Relaxed structures: amorphous Si73Sc27 oxynitride with 36% N

A learned potential made each cell by melting and quenching, and set its density. DFT then relaxed only the atoms.

A cell of the glass (N18O31Sc8Si23), relaxed in r2SCAN:
80
Lattice="10.0002 0 0 0 10.0002 0 0 0 10.0002" pbc="T T T"
N 4.883 1.162 0.078
N 1.97 5.075 0.088
Si 0.446 7.861 0.235
N 0.018 9.521 0.216
Si 3.796 9.816 0.231
O 9.219 6.801 0.437
O 4.447 8.356 0.528
Si 1.027 0.865 0.76
Si 6.077 2.311 0.76
O 6.967 8.448 0.977
O 7.372 1.361 1.201
O 5.652 5.988 1.198
N 2.449 9.978 1.293
O 2.875 2.957 1.418
N 1.579 7.399 1.389
Si 5.625 7.678 1.434
O 7.839 4.851 1.644
Si 1.869 5.727 1.738
Si 8.957 6.013 1.858
O 0.502 1.626 2.131
N 5.775 3.212 2.198
Si 6.347 4.83 2.282
N 0.35 5.181 2.403
Si 1.861 8.697 2.43
N 3.219 5.498 2.763
O 8.44 6.994 3.009
N 5.264 7.86 3.095
O 0.487 9.258 3.126
Sc 3.591 3.401 3.201
Sc 7.356 1.748 3.283
Si 3.824 6.865 3.642
Si 1.114 1.727 3.672
N 2.776 8.19 3.702
O 7.948 9.677 3.845
O 2.66 1.229 3.867
Si 0.057 4.341 3.853
O 6.291 5.354 3.869
O 1.4 3.334 3.953
N 8.673 3.354 4.088
Sc 7.097 7.756 4.123
Sc 3.975 9.726 4.171
O 5.607 0.962 4.427
Si 9.497 9.578 4.375
N 9.923 1.179 4.826
N 4.846 3.389 4.99
O 0.127 5.312 5.172
N 4.257 6.324 5.198
Si 5.296 4.974 5.264
Si 8.896 2.454 5.537
O 9.657 8.574 5.629
Si 5.617 2.055 5.675
O 7.304 2.059 5.892
O 6.844 7.581 6.166
O 3.789 9.221 6.19
Si 9.946 4.929 6.734
O 5.762 5.099 6.831
N 9.812 3.183 6.865
Sc 4.789 7.3 6.853
O 1.867 1.058 7.063
Si 3.403 0.427 7.22
N 4.761 1.525 7.155
O 8.714 5.874 7.312
O 1.337 5.26 7.482
Si 7.632 7.097 7.534
Sc 0.125 9.038 7.453
O 9.41 0.816 7.87
Si 0.591 1.923 7.852
O 8.384 8.389 8.21
O 3.628 6.35 8.306
O 6.357 6.854 8.519
Si 4.837 2.277 8.714
Si 2.078 6.045 8.675
O 3.284 9.701 8.669
O 3.533 3.329 8.805
Sc 5.386 5.142 8.839
O 1.168 7.484 8.75
N 6.122 3.229 9.3
N 1.179 2.145 9.499
Sc 7.962 9.692 9.936
Si 2.342 3.384 9.984

A cell of the glass (N17O32Sc9Si22), relaxed in r2SCAN:
80
Lattice="9.9855 0 0 0 9.9855 0 0 0 9.9855" pbc="T T T"
Sc 5.633 6.347 0.076
O 6.483 4.468 0.578
O 4.691 2.818 0.803
O 6.53 7.985 0.783
O 1.126 9.203 1.008
Si 3.115 2.396 1.194
Sc 2.794 7.96 1.203
Si 1.44 4.885 1.501
O 7.327 2.336 1.692
Si 6.072 3.36 1.67
O 3.207 0.942 1.885
O 2.431 6.112 1.854
O 8.757 7.014 1.908
Si 7.554 8.179 1.971
O 4.951 6.193 2.106
N 8.358 9.692 2.168
N 2.312 3.512 2.285
O 5.738 0.51 2.372
Si 7.291 0.951 2.54
N 0.225 4.822 2.719
Sc 0.333 9.67 2.821
N 3.825 8.587 2.935
Si 4.262 0.255 2.988
O 5.506 3.598 3.17
Si 9.643 6.376 3.159
Si 5.008 7.36 3.291
Sc 3.904 4.865 3.391
O 0.769 7.612 3.436
Si 0.908 3.408 3.505
N 6.624 7.895 3.465
N 0.498 1.777 3.758
O 7.509 1.465 4.108
N 4.168 0.956 4.512
N 8.636 6.253 4.495
N 4.283 6.527 4.606
Si 7.648 7.642 4.789
Sc 2.452 7.691 4.846
O 1.128 4.01 5.024
O 8.452 9.059 5.038
O 1.589 9.754 4.962
Sc 5.659 2.397 5.208
Si 0.775 1.313 5.4
O 3.947 3.927 5.405
Si 7.932 0.59 5.476
Si 3.086 0.38 5.654
O 6.861 4.355 5.887
Si 8.123 5.442 5.948
O 1.735 6.374 5.99
N 6.455 0.739 6.223
N 7.104 6.894 6.241
N 9.302 1.247 6.33
N 2.223 1.711 6.281
Si 1.036 4.976 6.382
Sc 5.167 5.648 6.375
O 3.469 9.035 6.543
Si 3.169 3.101 6.651
N 9.44 5.2 6.994
O 4.577 2.552 7.301
N 2.087 4.121 7.499
O 5.188 7.644 7.642
Si 6.834 7.615 7.752
Si 6.483 0.453 7.89
O 7.414 9.071 8.027
Si 9.054 1.521 8.104
O 5.166 5.054 8.304
Si 3.978 8.788 8.294
O 5.018 0.075 8.55
N 7.393 1.757 8.534
O 9.943 2.792 8.527
Sc 5.806 3.282 8.801
O 7.425 6.535 8.812
O 2.449 9.372 8.796
O 9.852 0.306 8.866
Si 1.328 3.529 8.941
Sc 9.41 6.055 8.967
O 0.398 7.698 8.975
Si 0.914 9.179 9.327
O 3.976 7.702 9.646
O 2.339 2.49 9.757
N 0.878 4.811 9.932

A cell of the glass (N18O31Sc8Si23), relaxed in r2SCAN:
80
Lattice="10.0002 0 0 0 10.0002 0 0 0 10.0002" pbc="T T T"
Sc 0.31 2.604 0.143
O 1.475 7.126 0.085
O 4.008 7.058 0.103
O 8.051 3.82 0.202
Si 9.077 5.146 0.179
O 6.123 0.87 0.298
N 5.267 3.752 0.283
O 2.32 2.549 0.534
N 9.186 0.828 0.624
Sc 6.864 2.368 1.2
O 6.237 7.803 1.177
O 9.652 8.256 1.447
O 9.321 5.454 1.764
Si 4.925 4.274 1.89
Si 9.235 9.748 1.947
Si 2.365 2.989 2.127
N 3.217 4.482 2.192
O 0.682 2.776 2.368
N 5.92 5.471 2.579
O 7.731 9.585 2.566
Si 6.018 7.115 2.664
N 5.586 2.969 2.853
O 3.114 1.904 3.073
O 4.577 7.772 3.231
N 0.302 0.178 3.272
Sc 9.751 6.291 3.429
N 8.093 2.006 3.461
Si 9.849 1.835 3.575
Sc 3.006 5.992 3.666
N 5.431 0.455 3.826
Si 7.212 0.515 3.809
Si 4.594 1.976 3.799
O 1.238 7.611 3.835
Sc 7.147 4.148 3.872
O 7.073 7.386 3.98
O 1.285 5.042 4.11
O 2.934 9.465 4.234
Si 4.491 9.071 4.288
Si 1.304 9.176 4.343
O 8.985 4.823 4.695
N 0.481 2.431 5.006
Si 0.417 4.11 5.147
O 7.555 9.651 5.173
O 3.784 5.33 5.275
N 4.355 2.559 5.437
O 6.281 4.473 5.505
Si 6.895 8.176 5.483
N 5.172 8.366 5.768
Si 4.753 4.212 5.894
N 0.918 9.431 6.008
O 3.677 0.222 6.698
Sc 1.241 1.495 6.684
O 1.034 4.173 6.668
O 7.761 7.494 6.661
Si 4.221 1.74 6.931
Si 4.253 8.774 7.225
N 0.34 6.683 7.262
Si 1.045 8.316 7.287
O 4.766 4.095 7.536
O 8.144 4.978 7.555
Si 8.606 6.499 7.669
O 5.59 1.529 7.799
O 2.917 2.282 7.779
N 2.763 8.029 7.764
Si 1.001 5.203 7.919
O 7.748 0.19 8.334
O 0.029 1.619 8.289
O 2.601 5.465 8.436
Sc 6.496 4.467 8.603
N 5.316 8.894 8.609
N 0.176 8.959 8.707
Si 6.196 0.361 8.795
O 6.132 6.338 8.864
Si 9.227 0.349 8.974
Si 2.757 6.977 9.117
Sc 3.524 3.665 9.227
N 0.396 4.487 9.32
N 8.75 6.691 9.432
Si 5.533 7.538 9.716
Si 9.983 7.764 9.925

A cell of the glass (N18O31Sc8Si23), relaxed in r2SCAN:
80
Lattice="10.0002 0 0 0 10.0002 0 0 0 10.0002" pbc="T T T"
Sc 8.551 1.658 0.074
N 0.206 0.091 0.164
Si 1.504 3.082 0.214
N 3.118 9.737 0.31
O 7.965 5.038 0.825
Sc 2.727 5.959 1.047
O 4.136 2.177 1.31
N 8.948 7.768 1.251
O 1.789 7.962 1.56
O 7.565 1.449 1.759
N 0.864 5.647 1.936
Si 2.797 9.274 1.891
N 1.641 3.039 1.975
Si 0.402 7.229 2.076
Si 7.709 4.83 2.382
Si 3.086 2.241 2.615
O 6.221 4.148 2.595
O 3.871 5.66 2.648
Si 0.65 4.224 2.829
O 3.879 8.445 2.848
Si 8.247 7.856 2.873
N 2.791 0.563 3.039
Si 7.064 0.799 3.095
N 8.962 3.834 3.067
N 7.479 6.342 3.24
Si 4.806 4.514 3.333
O 7.52 9.239 3.275
O 5.452 0.675 3.452
N 9.829 7.804 3.556
N 3.974 3.141 3.785
Si 4.173 9.725 4.016
O 7.362 1.91 4.293
O 1.285 4.412 4.328
Si 8.452 3.184 4.625
Sc 3.705 6.972 4.588
O 5.324 5.457 4.656
Si 6.973 5.761 4.812
N 4.985 8.506 4.986
Sc 5.225 2.039 5.093
Si 0.399 7.891 5.143
O 2.021 8.305 5.052
O 3.716 0.681 5.391
N 7.734 4.454 5.495
O 9.57 2.512 5.567
Si 1.349 5.101 5.79
O 7.146 7.074 5.825
N 9.665 9.196 5.942
Sc 1.767 0.121 6
O 2.889 5.649 6.024
N 0.279 6.409 5.971
Si 5.967 8.21 6.277
O 6.187 2.092 6.726
O 1.233 4.06 7.055
Sc 8.731 6.608 7.186
O 5.008 7.271 7.228
Si 8.686 9.613 7.225
N 6.907 9.256 7.291
Sc 9.307 3.131 7.458
O 1.818 9.742 7.847
O 8.907 1.082 7.866
Sc 3.086 4.693 7.968
Si 5.859 2.535 8.218
O 4.61 3.568 8.181
O 8.897 5.084 8.35
O 9.106 8.319 8.406
O 6.547 5.941 8.84
Si 5.236 6.908 8.787
Si 6.252 9.626 8.892
N 7.273 3.141 8.953
N 5.314 1.059 9.052
N 2.37 1.893 9.344
Si 7.596 4.748 9.293
O 3.885 6.227 9.305
Si 1.688 0.27 9.374
O 5.532 8.312 9.527
O 9.985 2.993 9.656
O 2.157 4.513 9.761
O 7.602 9.722 9.845
Si 3.877 1.267 9.99
Si 9.058 8.887 9.989

A cell of the glass (N17O32Sc9Si22), relaxed in r2SCAN:
80
Lattice="9.9855 0 0 0 9.9855 0 0 0 9.9855" pbc="T T T"
Si 0.255 5.036 0.154
Si 5.743 9.207 0.392
O 6.679 0.584 0.464
Si 6.174 5.031 0.567
O 4.593 5.075 0.605
Si 3.538 1.409 0.705
N 4.025 9.743 0.69
Si 0.405 2.222 0.916
O 9.704 6.363 0.877
O 1.997 1.906 1.147
Si 2.914 8.459 1.093
Si 9.881 9.492 1.166
Sc 3.104 4.151 1.266
O 1.436 9.101 1.322
N 0.192 3.826 1.474
N 9.352 1.101 1.556
O 6.471 8.32 1.561
N 4.338 2.477 1.719
O 6.818 5.299 2.037
Sc 8.125 6.978 2.039
O 8.984 8.744 2.266
Sc 7.589 0.341 2.537
O 2.021 5.438 2.656
N 3.423 7.849 2.652
Si 0.588 4.533 2.974
Si 5.082 1.929 3.108
O 6.698 2.28 3.088
O 5.107 0.259 3.207
N 9.258 5.389 3.525
Sc 7.415 4.145 3.565
Si 2.521 6.711 3.626
Si 4.19 9 3.817
O 1.242 3.519 4.072
O 4.338 2.468 4.427
O 8.16 7.527 4.368
N 1.147 7.303 4.503
O 2.794 9.535 4.541
O 8.07 0.325 4.611
Si 9.496 6.646 4.667
O 3.529 6.173 4.801
O 6.251 4.726 4.91
N 5.176 8.271 4.98
Si 1.742 8.677 5.495
O 9.69 2.205 5.627
Si 1.127 2.995 5.609
Sc 7.094 8.765 5.608
Si 9.149 0.664 5.863
Si 4.272 7.168 5.916
Si 4.036 2.27 6.019
N 0.357 9.436 6.018
O 9.242 5.959 6.123
N 2.372 2.176 6.357
Si 5.767 4.736 6.445
O 4.773 0.98 6.634
O 4.576 3.668 6.712
O 1.067 4.254 6.75
N 3.002 8.043 6.755
N 5.281 6.306 7.005
N 8.255 0.424 7.291
O 7.085 4.244 7.284
O 7.58 7.708 7.323
Si 0.178 5.526 7.37
Sc 9.433 8.622 7.789
N 0.821 6.917 8
Sc 3.908 9.918 8.047
Si 6.251 7.218 8.185
Sc 1.901 2.86 8.309
Si 2.173 7.808 8.34
O 1.927 9.407 8.544
Si 7.656 4.692 8.709
N 9.328 4.763 8.686
N 5.481 8.582 8.814
O 3.497 1.864 9.103
Sc 8.24 1.094 9.177
O 0.199 2.158 9.259
N 6.838 6.082 9.349
O 1.805 4.564 9.642
O 9.234 9.29 9.664
O 2.858 7.394 9.821
O 7.041 3.716 9.912

A cell of the glass (N18O31Sc8Si23), relaxed in r2SCAN:
80
Lattice="10.0002 0 0 0 10.0002 0 0 0 10.0002" pbc="T T T"
O 0.612 6.154 0.098
Si 6.076 6.473 0.296
O 1.333 3.734 0.515
Si 2.48 2.567 0.634
O 7.659 6.475 0.642
O 5.281 5.11 0.74
Si 0.253 0.653 0.825
N 8.844 1.679 1.019
O 2.735 6.888 1.065
N 5.298 7.73 1.168
Si 5.23 9.426 1.194
N 9.891 9.024 1.302
O 3.858 3.039 1.417
N 1.704 1.296 1.544
O 6.487 2.962 1.557
Si 5.194 3.918 1.816
Sc 0.406 4.884 1.855
O 6.415 0.116 2.033
Si 3.795 7.699 1.969
N 3.668 9.43 1.99
Si 7.953 2.549 2.153
O 8.781 3.917 2.6
Si 2.415 0.357 2.816
Si 9.866 8.676 2.972
O 5.212 4.536 3.312
O 1.526 5.165 3.391
Si 7.073 0.229 3.518
O 3.753 7.158 3.467
N 7.801 1.732 3.639
N 9.642 7.002 3.707
N 1.106 9.601 3.695
O 6.724 6.719 3.759
N 8.335 9.084 3.797
O 3.119 1.233 4.013
Si 8.042 7.454 4.345
Si 5.865 5.484 4.51
Si 0.916 6.123 4.548
O 5.919 9.79 4.57
Sc 8.365 3.441 4.715
O 0.292 2.518 4.865
Sc 9.889 0.543 5.13
Si 3.598 7.131 5.079
O 7.005 4.672 5.281
N 1.969 7.013 5.503
Si 3.027 1.658 5.579
O 2.706 3.295 5.595
O 0.297 4.935 5.639
N 4.712 6.016 5.655
Si 1.121 3.515 5.806
O 3.872 8.666 5.794
Si 5.077 9.812 5.933
O 7.84 7.414 5.958
N 4.448 1.298 6.39
O 7.995 2.434 6.352
N 1.754 0.871 6.538
O 9.813 8.949 6.511
Sc 1.809 8.645 6.826
Si 8.71 7.939 7.219
O 5.997 9.425 7.187
O 0.952 3.213 7.436
Si 7.324 2.957 7.708
Sc 4.672 5.371 7.667
O 5.778 3.55 7.819
O 9.45 6.663 7.917
Si 1.5 1.689 8.066
Sc 4.806 1.765 8.361
Sc 0.144 4.844 8.491
Si 6.8 9.788 8.538
N 7.224 1.445 8.631
O 2.782 5.632 8.584
N 8.037 8.701 8.584
O 5.753 6.556 8.705
O 1.92 8.121 8.744
N 8.536 3.611 8.765
N 2.89 2.043 9.026
N 0.232 1.116 9.08
Si 8.735 1.999 9.364
Si 2.131 6.746 9.566
O 5.457 9.94 9.622
Sc 9.077 7.6 9.965
